Computed properties of HfSe2Br2 (C2/m)

This crystal was derived from ZrSe2I2 (C2/m; itself a constructed crystal) by replacing Zr by Hf, then replacing I by Br.

Method
r2SCAN+D3(BJ): meta-GGA DFT (our DFT code), gave the structure
G0W0@HSE06: many-body GW (VASP), at the r2SCAN+D3(BJ) geometry
rVV10: plane-wave DFT (our DFT code), relaxed for itself

Computing times, on virtual CPUs of a shared Intel Xeon server
Method | k-points | One run
r2SCAN+D3(BJ) (our DFT code) | 4×4×4 | 2.2 min on 1 CPU
rVV10 (our DFT code) | 4×4×4 | 82 s on 1 CPU
r2SCAN+D3(BJ)-ATM (our DFT code) | 4×4×4 | 81 s on 1 CPU
RS-DDH (our DFT code) | 2×2×2 | 82 s on 1 CPU
HSE06+D3(BJ) (our DFT code) | 3×3×3 | 99 s on 2 CPUs
G0W0@HSE06 (VASP) | 2×2×2 | not given
evGW0@r2SCAN (VASP) | 2×2×2 | not given
One run is the wall time to compute the 10-atom cell from scratch, at fixed geometry with those k-points, plus any analysis of its bands, orbitals and charges, which differs between methods. One run of RS-DDH (our DFT code) leaves out the run for its permittivity. Semilocal runs correct the energies, forces and stresses of HSE06+D3(BJ) (our DFT code) for a coarse k-mesh, and a single run's time leaves them out.

The G0W0@HSE06 k-mesh misses a band edge, which was reached by a step of 0.17 eV along the r2SCAN+D3(BJ) bands. The formation energy's elemental references include the Br2 molecule.

Structure
The crystal is monoclinic (C2/m). Its primitive cell in POSCAR format:
HfSe2Br2
1.0
3.7294 5.9805 -0.0318
-7.0467 -0.1339 -0.0318
1.242 -2.189 6.5543
Se Hf Br
4 2 4
Direct
0.1341 0.1341 0.3278
0.8659 0.8659 0.6722
0.334 0.334 0.1173
0.666 0.666 0.8827
0.8595 0.1405 0
0.1405 0.8595 0
0.0151 0.4408 0.7597
0.9849 0.5592 0.2403
0.5592 0.9849 0.2403
0.4408 0.0151 0.7597

Stability
At 0 K, r2SCAN+D3(BJ) finds no imaginary vibration at the zone centre.

Properties
Band gap (eV): r2SCAN+D3(BJ) gives 1.39, G0W0@HSE06 gives 2.66, rVV10 gives 0.86
Formation energy (eV/atom): r2SCAN+D3(BJ) gives −1.355, rVV10 gives −1.201
Volume per atom (Å³): r2SCAN+D3(BJ) gives 27.20, rVV10 gives 27.60
Bulk modulus (GPa): rVV10 gives 27

In r2SCAN+D3(BJ) the gap is nearly direct; the valence edge is mainly Se p; the conduction edge is mainly Se p. The self-consistent evGW0@r2SCAN in the program VASP gives a band gap of 2.67 eV. BEEF-vdW in the program VASP disagrees on the volume per atom, giving 30.06 Å³.